Relaxed structures from a DFT study of Pt at the Σ3 (111)[1-10] symmetric tilt grain boundary in fcc Cu

They can include metastable forms and reference structures, such as a clean host or a free molecule. Learned potentials proposed many of the starting structures, and made any amorphous part.

A periodic cell (Cu143Pt), relaxed in r2SCAN with the first 12 atoms held:
144
Lattice="7.5851 -4.3793 0 7.5851 4.3793 0 0 0 24.7719" pbc="T T T"
Cu 5.057 -2.19 0
Cu 7.585 -2.19 0
Cu 10.113 -2.19 0
Cu 1.264 0 0
Cu 3.793 0 0
Cu 6.321 0 0
Cu 8.849 0 0
Cu 11.378 0 0
Cu 13.906 0 0
Cu 5.057 2.19 0
Cu 7.585 2.19 0
Cu 10.113 2.19 0
Cu 6.315 -2.915 2.065
Cu 8.844 -2.915 2.064
Cu 2.523 -0.726 2.064
Cu 5.051 -0.726 2.064
Cu 7.579 -0.727 2.064
Cu 10.108 -0.726 2.064
Cu 12.637 -0.725 2.064
Cu 3.788 1.464 2.065
Cu 6.316 1.464 2.064
Cu 8.844 1.463 2.065
Cu 11.372 1.464 2.064
Cu 7.58 3.653 2.064
Cu 7.575 -3.642 4.122
Cu 3.783 -1.452 4.123
Cu 6.311 -1.452 4.125
Cu 8.84 -1.453 4.123
Cu 11.369 -1.451 4.125
Cu 2.52 0.737 4.122
Cu 5.049 0.737 4.125
Cu 7.575 0.735 4.125
Cu 10.104 0.736 4.125
Cu 12.631 0.738 4.125
Cu 6.312 2.927 4.123
Cu 8.84 2.926 4.122
Cu 5.042 -2.179 6.186
Cu 7.572 -2.18 6.182
Cu 10.103 -2.18 6.181
Cu 1.252 0.01 6.179
Cu 3.781 0.011 6.182
Cu 6.308 0.01 6.19
Cu 8.837 0.007 6.187
Cu 11.365 0.01 6.19
Cu 13.893 0.011 6.182
Cu 5.047 2.201 6.186
Cu 7.573 2.198 6.181
Cu 10.101 2.198 6.182
Cu 6.299 -2.904 8.242
Cu 8.833 -2.905 8.236
Cu 2.514 -0.718 8.236
Cu 3.782 1.475 8.242
Cu 8.833 1.466 8.242
Cu 7.567 3.661 8.236
Cu 5.037 -0.714 8.25
Cu 7.567 -0.722 8.25
Cu 10.098 -0.722 8.25
Cu 12.629 -0.714 8.25
Cu 6.309 1.474 8.25
Cu 11.357 1.474 8.25
Cu 7.543 -3.622 10.273
Cu 3.769 -1.443 10.313
Cu 6.292 -1.44 10.311
Cu 8.828 -1.446 10.312
Cu 11.365 -1.44 10.31
Cu 7.564 0.736 10.31
Cu 10.091 0.736 10.311
Cu 2.528 0.758 10.275
Cu 5.043 0.751 10.311
Cu 12.613 0.751 10.311
Cu 6.302 2.936 10.312
Cu 8.828 2.911 10.275
Cu 5.021 -2.165 12.387
Cu 7.532 -2.137 12.387
Cu 10.114 -2.137 12.387
Pt 1.237 0.02 12.387
Cu 3.807 0.027 12.387
Cu 6.294 0.019 12.387
Cu 8.822 0.009 12.387
Cu 11.351 0.02 12.387
Cu 13.838 0.026 12.387
Cu 5.039 2.215 12.387
Cu 7.543 2.169 12.387
Cu 10.101 2.17 12.387
Cu 7.544 -3.622 14.5
Cu 3.77 -1.443 14.462
Cu 6.292 -1.44 14.463
Cu 8.829 -1.446 14.461
Cu 11.366 -1.44 14.463
Cu 7.565 0.736 14.463
Cu 10.093 0.737 14.462
Cu 2.529 0.757 14.499
Cu 5.043 0.75 14.462
Cu 12.614 0.751 14.463
Cu 6.302 2.936 14.461
Cu 8.829 2.911 14.499
Cu 6.299 -2.903 16.531
Cu 8.833 -2.905 16.537
Cu 2.514 -0.718 16.537
Cu 5.037 -0.714 16.523
Cu 7.569 -0.722 16.523
Cu 10.099 -0.722 16.522
Cu 12.63 -0.714 16.523
Cu 3.783 1.475 16.531
Cu 6.309 1.473 16.522
Cu 8.834 1.466 16.53
Cu 11.358 1.474 16.523
Cu 7.568 3.661 16.537
Cu 5.042 -2.178 18.586
Cu 7.571 -2.179 18.591
Cu 10.103 -2.179 18.591
Cu 1.252 0.01 18.594
Cu 3.781 0.011 18.591
Cu 6.309 0.01 18.582
Cu 8.837 0.007 18.586
Cu 11.366 0.01 18.582
Cu 13.893 0.011 18.591
Cu 5.047 2.201 18.586
Cu 7.573 2.198 18.591
Cu 10.101 2.198 18.591
Cu 3.782 -1.452 20.649
Cu 6.31 -1.451 20.648
Cu 8.839 -1.452 20.65
Cu 11.369 -1.45 20.648
Cu 5.048 0.738 20.647
Cu 7.574 0.736 20.648
Cu 10.104 0.737 20.647
Cu 12.63 0.738 20.648
Cu 6.311 2.928 20.65
Cu 7.574 -3.641 20.651
Cu 2.519 0.738 20.651
Cu 8.839 2.927 20.651
Cu 6.314 -2.914 22.707
Cu 8.843 -2.915 22.708
Cu 2.523 -0.725 22.709
Cu 5.051 -0.725 22.708
Cu 7.578 -0.726 22.708
Cu 10.108 -0.725 22.708
Cu 12.636 -0.724 22.708
Cu 3.787 1.465 22.707
Cu 6.315 1.464 22.708
Cu 8.843 1.464 22.707
Cu 11.371 1.464 22.708
Cu 7.579 3.654 22.708

A periodic cell (Cu143Pt), relaxed in r2SCAN with the first 12 atoms held:
144
Lattice="7.5851 -4.3793 0 7.5851 4.3793 0 0 0 24.7719" pbc="T T T"
Cu 5.057 -2.19 0
Cu 7.585 -2.19 0
Cu 10.113 -2.19 0
Cu 1.264 0 0
Cu 3.793 0 0
Cu 6.321 0 0
Cu 8.849 0 0
Cu 11.378 0 0
Cu 13.906 0 0
Cu 5.057 2.19 0
Cu 7.585 2.19 0
Cu 10.113 2.19 0
Cu 6.314 -2.916 2.066
Cu 8.843 -2.916 2.063
Cu 2.523 -0.727 2.063
Cu 5.051 -0.727 2.064
Cu 7.578 -0.726 2.066
Cu 10.107 -0.727 2.064
Cu 12.637 -0.725 2.065
Cu 3.787 1.463 2.063
Cu 6.316 1.463 2.065
Cu 8.842 1.462 2.065
Cu 11.372 1.462 2.065
Cu 7.579 3.653 2.064
Cu 7.573 -3.642 4.122
Cu 3.781 -1.455 4.122
Cu 6.307 -1.452 4.125
Cu 8.837 -1.454 4.122
Cu 11.368 -1.454 4.121
Cu 2.518 0.736 4.119
Cu 5.047 0.737 4.122
Cu 7.574 0.736 4.129
Cu 10.102 0.733 4.126
Cu 12.631 0.736 4.129
Cu 6.312 2.927 4.126
Cu 8.839 2.924 4.121
Cu 5.037 -2.18 6.189
Cu 7.563 -2.177 6.181
Cu 10.098 -2.179 6.176
Cu 1.247 0.007 6.176
Cu 3.779 0.008 6.177
Cu 6.302 0.012 6.189
Cu 8.832 0.004 6.189
Cu 11.364 0.004 6.189
Cu 13.894 0.012 6.189
Cu 5.048 2.202 6.182
Cu 7.574 2.199 6.189
Cu 10.098 2.191 6.182
Cu 8.807 -2.896 8.214
Cu 2.509 -0.745 8.215
Cu 3.796 1.484 8.215
Cu 6.294 -2.905 8.252
Cu 5.038 -0.719 8.252
Cu 7.559 -0.714 8.252
Cu 10.094 -0.718 8.252
Cu 12.629 -0.714 8.252
Cu 6.309 1.475 8.252
Cu 8.829 1.462 8.252
Cu 11.358 1.462 8.252
Cu 7.564 3.66 8.252
Cu 7.521 -3.635 10.323
Cu 3.787 -1.482 10.323
Cu 6.295 -1.445 10.324
Cu 8.805 -1.412 10.323
Cu 11.375 -1.411 10.323
Pt 2.505 0.743 10.315
Cu 5.073 0.745 10.323
Cu 7.561 0.743 10.324
Cu 10.089 0.742 10.323
Cu 12.618 0.744 10.324
Cu 6.298 2.934 10.323
Cu 8.806 2.897 10.323
Cu 5.03 -2.176 12.401
Cu 7.551 -2.17 12.399
Cu 10.083 -2.151 12.43
Cu 1.215 0.006 12.43
Cu 3.78 0.007 12.431
Cu 6.296 0.016 12.401
Cu 8.818 0.023 12.4
Cu 11.349 0.023 12.401
Cu 13.87 0.015 12.4
Cu 5.031 2.209 12.4
Cu 7.551 2.202 12.401
Cu 10.083 2.202 12.4
Cu 7.557 -3.635 14.472
Cu 3.771 -1.451 14.472
Cu 6.297 -1.446 14.466
Cu 8.822 -1.444 14.472
Cu 11.357 -1.444 14.471
Cu 2.505 0.743 14.474
Cu 5.038 0.744 14.472
Cu 7.562 0.743 14.469
Cu 10.091 0.742 14.466
Cu 12.619 0.743 14.469
Cu 6.299 2.933 14.466
Cu 8.825 2.929 14.471
Cu 6.302 -2.908 16.528
Cu 8.831 -2.909 16.53
Cu 2.51 -0.72 16.529
Cu 5.039 -0.72 16.53
Cu 7.565 -0.72 16.528
Cu 10.095 -0.72 16.53
Cu 12.626 -0.719 16.528
Cu 3.775 1.47 16.529
Cu 6.304 1.471 16.528
Cu 8.832 1.468 16.528
Cu 11.359 1.468 16.528
Cu 7.567 3.66 16.53
Cu 5.041 -2.182 18.589
Cu 7.569 -2.181 18.588
Cu 10.098 -2.181 18.59
Cu 1.249 0.008 18.59
Cu 3.778 0.008 18.589
Cu 6.306 0.009 18.589
Cu 8.833 0.008 18.589
Cu 11.364 0.008 18.59
Cu 13.891 0.01 18.589
Cu 5.042 2.198 18.589
Cu 7.571 2.197 18.59
Cu 10.099 2.198 18.589
Cu 7.573 -3.643 20.649
Cu 3.781 -1.453 20.65
Cu 6.309 -1.453 20.648
Cu 8.837 -1.453 20.65
Cu 11.366 -1.454 20.649
Cu 2.517 0.736 20.648
Cu 5.045 0.736 20.65
Cu 10.102 0.736 20.648
Cu 6.309 2.926 20.648
Cu 8.838 2.926 20.649
Cu 7.573 0.736 20.651
Cu 12.63 0.737 20.651
Cu 6.314 -2.915 22.708
Cu 8.843 -2.916 22.708
Cu 2.522 -0.726 22.708
Cu 5.051 -0.727 22.708
Cu 7.578 -0.727 22.708
Cu 10.107 -0.726 22.708
Cu 12.636 -0.726 22.708
Cu 3.786 1.463 22.708
Cu 6.314 1.464 22.708
Cu 8.843 1.463 22.708
Cu 11.37 1.463 22.708
Cu 7.578 3.653 22.708

A slab (Cu143Pt), relaxed in r2SCAN with the first 12 atoms held:
144
Lattice="7.5851 -4.3793 0 7.5851 4.3793 0 0 0 35.64" pbc="T T F"
Cu 5.057 -2.19 18.85
Cu 7.586 -2.19 18.85
Cu 10.114 -2.19 18.85
Cu 1.265 0 18.85
Cu 3.793 0 18.85
Cu 6.322 0 18.85
Cu 8.85 0 18.85
Cu 11.378 0 18.85
Cu 13.907 0 18.85
Cu 5.057 2.189 18.85
Cu 7.586 2.189 18.85
Cu 10.114 2.189 18.85
Pt 1.28 0.007 6.425
Cu 3.839 0.01 6.45
Cu 10.142 2.169 6.45
Cu 5.068 -2.18 6.476
Cu 7.582 -2.157 6.45
Cu 10.147 -2.157 6.45
Cu 6.336 0.007 6.478
Cu 8.865 0.003 6.476
Cu 11.393 0.007 6.478
Cu 13.891 0.011 6.45
Cu 5.076 2.199 6.476
Cu 7.588 2.169 6.45
Cu 7.583 -3.633 8.537
Cu 3.807 -1.453 8.517
Cu 6.334 -1.451 8.517
Cu 11.388 -1.451 8.517
Cu 8.861 -1.449 8.518
Cu 2.553 0.746 8.537
Cu 5.068 0.737 8.517
Cu 7.595 0.739 8.517
Cu 10.126 0.739 8.517
Cu 12.654 0.737 8.517
Cu 6.331 2.927 8.518
Cu 8.861 2.912 8.536
Cu 6.332 -2.912 10.58
Cu 8.86 -2.911 10.587
Cu 2.541 -0.724 10.586
Cu 5.067 -0.723 10.578
Cu 7.596 -0.724 10.577
Cu 10.124 -0.723 10.578
Cu 12.653 -0.722 10.577
Cu 3.803 1.467 10.579
Cu 6.332 1.467 10.578
Cu 8.86 1.467 10.579
Cu 11.388 1.467 10.578
Cu 7.595 3.656 10.586
Cu 5.066 -2.184 12.644
Cu 7.594 -2.183 12.648
Cu 10.124 -2.183 12.648
Cu 3.803 0.006 12.648
Cu 6.33 0.006 12.644
Cu 8.858 0.005 12.644
Cu 11.387 0.005 12.644
Cu 13.914 0.005 12.648
Cu 5.066 2.195 12.644
Cu 7.594 2.194 12.648
Cu 10.123 2.194 12.648
Cu 1.273 0.005 12.651
Cu 7.59 -3.644 14.714
Cu 3.798 -1.455 14.713
Cu 6.326 -1.455 14.713
Cu 8.855 -1.455 14.713
Cu 11.384 -1.455 14.713
Cu 2.534 0.735 14.714
Cu 5.063 0.735 14.713
Cu 7.59 0.733 14.713
Cu 10.119 0.734 14.713
Cu 12.647 0.735 14.713
Cu 6.326 2.924 14.714
Cu 8.855 2.923 14.714
Cu 6.323 -2.916 16.779
Cu 8.851 -2.916 16.779
Cu 2.53 -0.727 16.779
Cu 5.058 -0.727 16.78
Cu 7.587 -0.727 16.779
Cu 10.115 -0.727 16.779
Cu 12.644 -0.726 16.78
Cu 3.795 1.463 16.779
Cu 6.323 1.463 16.779
Cu 8.851 1.463 16.779
Cu 11.379 1.463 16.779
Cu 7.587 3.653 16.779
Cu 6.322 -2.92 20.921
Cu 8.851 -2.92 20.921
Cu 2.53 -0.73 20.921
Cu 5.058 -0.73 20.921
Cu 7.586 -0.731 20.921
Cu 10.115 -0.731 20.921
Cu 12.643 -0.73 20.921
Cu 3.794 1.459 20.921
Cu 6.322 1.459 20.921
Cu 8.851 1.459 20.921
Cu 11.379 1.459 20.921
Cu 7.586 3.649 20.921
Cu 7.587 -3.65 22.987
Cu 3.795 -1.461 22.987
Cu 6.323 -1.461 22.987
Cu 8.851 -1.461 22.987
Cu 11.38 -1.461 22.987
Cu 2.531 0.729 22.987
Cu 5.059 0.729 22.987
Cu 7.587 0.729 22.987
Cu 10.116 0.729 22.987
Cu 12.644 0.729 22.987
Cu 6.323 2.919 22.987
Cu 8.851 2.919 22.987
Cu 5.059 -2.19 25.053
Cu 7.587 -2.19 25.053
Cu 10.116 -2.19 25.053
Cu 1.266 -0.001 25.053
Cu 3.795 -0.001 25.053
Cu 6.323 -0.001 25.053
Cu 8.851 -0.001 25.053
Cu 11.38 -0.001 25.053
Cu 13.908 -0.001 25.053
Cu 5.059 2.189 25.053
Cu 7.587 2.189 25.053
Cu 10.116 2.189 25.053
Cu 6.321 -2.919 27.113
Cu 8.849 -2.919 27.112
Cu 2.528 -0.729 27.113
Cu 5.056 -0.729 27.113
Cu 7.585 -0.729 27.113
Cu 10.113 -0.729 27.113
Cu 12.642 -0.729 27.113
Cu 3.792 1.46 27.113
Cu 6.321 1.46 27.113
Cu 8.849 1.46 27.113
Cu 11.378 1.46 27.113
Cu 7.585 3.65 27.112
Cu 7.587 -3.65 29.155
Cu 3.795 -1.46 29.155
Cu 6.323 -1.461 29.155
Cu 8.852 -1.461 29.155
Cu 11.38 -1.461 29.155
Cu 2.531 0.729 29.155
Cu 5.059 0.729 29.155
Cu 7.587 0.729 29.155
Cu 10.116 0.729 29.155
Cu 12.644 0.729 29.155
Cu 6.323 2.919 29.155
Cu 8.852 2.919 29.155

A slab (Cu143Pt), relaxed in r2SCAN with the first 12 atoms held:
144
Lattice="7.5851 -4.3793 0 7.5851 4.3793 0 0 0 35.64" pbc="T T F"
Cu 5.057 -2.19 18.85
Cu 7.586 -2.19 18.85
Cu 10.114 -2.19 18.85
Cu 1.265 0 18.85
Cu 3.793 0 18.85
Cu 6.322 0 18.85
Cu 8.85 0 18.85
Cu 11.378 0 18.85
Cu 13.907 0 18.85
Cu 5.057 2.189 18.85
Cu 7.586 2.189 18.85
Cu 10.114 2.189 18.85
Cu 5.059 -2.187 6.477
Cu 7.588 -2.187 6.477
Cu 10.116 -2.187 6.477
Cu 1.267 0.003 6.477
Cu 3.795 0.002 6.477
Cu 6.323 0.003 6.477
Cu 8.852 0.003 6.477
Cu 11.38 0.003 6.477
Cu 13.909 0.003 6.477
Cu 5.059 2.192 6.477
Cu 7.588 2.192 6.477
Cu 10.116 2.192 6.477
Cu 7.586 -3.646 8.519
Cu 3.793 -1.456 8.52
Cu 6.322 -1.456 8.52
Cu 8.85 -1.457 8.519
Cu 11.379 -1.457 8.52
Cu 2.529 0.733 8.519
Cu 5.058 0.733 8.519
Cu 7.586 0.733 8.52
Cu 10.114 0.733 8.519
Cu 12.643 0.733 8.52
Cu 6.322 2.923 8.52
Cu 8.85 2.923 8.52
Cu 6.325 -2.919 10.58
Cu 8.853 -2.918 10.58
Cu 2.532 -0.729 10.58
Cu 5.061 -0.729 10.58
Cu 7.589 -0.729 10.58
Cu 10.117 -0.729 10.58
Cu 12.646 -0.729 10.58
Cu 3.796 1.461 10.58
Cu 6.325 1.461 10.579
Cu 8.853 1.461 10.58
Cu 11.382 1.461 10.579
Cu 7.589 3.65 10.58
Cu 5.059 -2.189 12.646
Cu 7.587 -2.188 12.646
Cu 10.116 -2.188 12.646
Cu 1.266 0.002 12.646
Cu 3.795 0.001 12.646
Cu 6.323 0.001 12.646
Cu 8.851 0.001 12.646
Cu 11.38 0.001 12.646
Cu 13.908 0.001 12.646
Cu 5.059 2.191 12.646
Cu 7.587 2.191 12.646
Cu 10.116 2.191 12.646
Cu 7.585 -3.648 14.713
Cu 3.793 -1.458 14.713
Cu 6.321 -1.458 14.713
Cu 8.849 -1.458 14.713
Cu 11.378 -1.458 14.713
Cu 2.528 0.732 14.713
Cu 5.057 0.732 14.713
Cu 7.585 0.732 14.713
Cu 10.113 0.732 14.713
Cu 12.642 0.731 14.713
Cu 6.321 2.922 14.713
Cu 8.849 2.921 14.713
Cu 6.32 -2.918 16.779
Cu 8.849 -2.918 16.779
Cu 2.527 -0.728 16.779
Cu 5.056 -0.729 16.779
Cu 7.584 -0.728 16.779
Cu 10.113 -0.729 16.779
Cu 12.641 -0.729 16.78
Cu 3.792 1.461 16.779
Cu 6.32 1.461 16.779
Cu 8.849 1.462 16.779
Cu 11.377 1.461 16.779
Cu 7.584 3.651 16.779
Cu 6.323 -2.919 20.92
Cu 8.852 -2.92 20.918
Cu 2.53 -0.731 20.92
Cu 5.057 -0.729 20.924
Cu 7.587 -0.73 20.92
Cu 10.117 -0.73 20.92
Cu 12.646 -0.729 20.924
Cu 3.796 1.461 20.92
Cu 6.323 1.46 20.926
Cu 8.852 1.457 20.924
Cu 11.38 1.46 20.926
Cu 7.588 3.648 20.919
Cu 7.586 -3.65 22.981
Cu 3.791 -1.458 22.992
Cu 6.318 -1.456 22.986
Cu 8.852 -1.458 22.981
Cu 11.385 -1.456 22.986
Cu 2.532 0.73 22.981
Cu 5.056 0.734 22.992
Cu 7.586 0.726 22.992
Cu 10.117 0.727 22.992
Cu 12.647 0.734 22.992
Cu 6.327 2.921 22.992
Cu 8.852 2.914 22.986
Cu 7.566 -2.176 25.029
Cu 10.134 -2.176 25.029
Cu 1.265 -0.021 25.029
Cu 5.051 -2.184 25.059
Cu 3.794 0.001 25.061
Cu 6.315 0.007 25.059
Cu 8.85 0.003 25.06
Cu 11.385 0.006 25.06
Cu 13.906 0.002 25.06
Cu 5.064 2.195 25.06
Cu 7.585 2.184 25.06
Cu 10.115 2.184 25.06
Cu 6.28 -2.917 27.132
Pt 8.85 -2.917 27.141
Cu 2.549 -0.763 27.133
Cu 5.056 -0.727 27.131
Cu 7.565 -0.691 27.132
Cu 10.135 -0.692 27.133
Cu 12.644 -0.727 27.131
Cu 3.835 1.463 27.133
Cu 6.321 1.462 27.132
Cu 8.85 1.461 27.131
Cu 11.378 1.463 27.132
Cu 7.566 3.616 27.133
Cu 7.554 -3.669 29.221
Cu 3.805 -1.464 29.19
Cu 6.32 -1.456 29.186
Cu 11.386 -1.456 29.188
Cu 8.854 -1.419 29.221
Cu 2.567 0.711 29.222
Cu 5.069 0.726 29.19
Cu 7.59 0.741 29.189
Cu 10.116 0.741 29.19
Cu 12.637 0.725 29.189
Cu 6.316 2.916 29.19
Cu 8.853 2.915 29.187
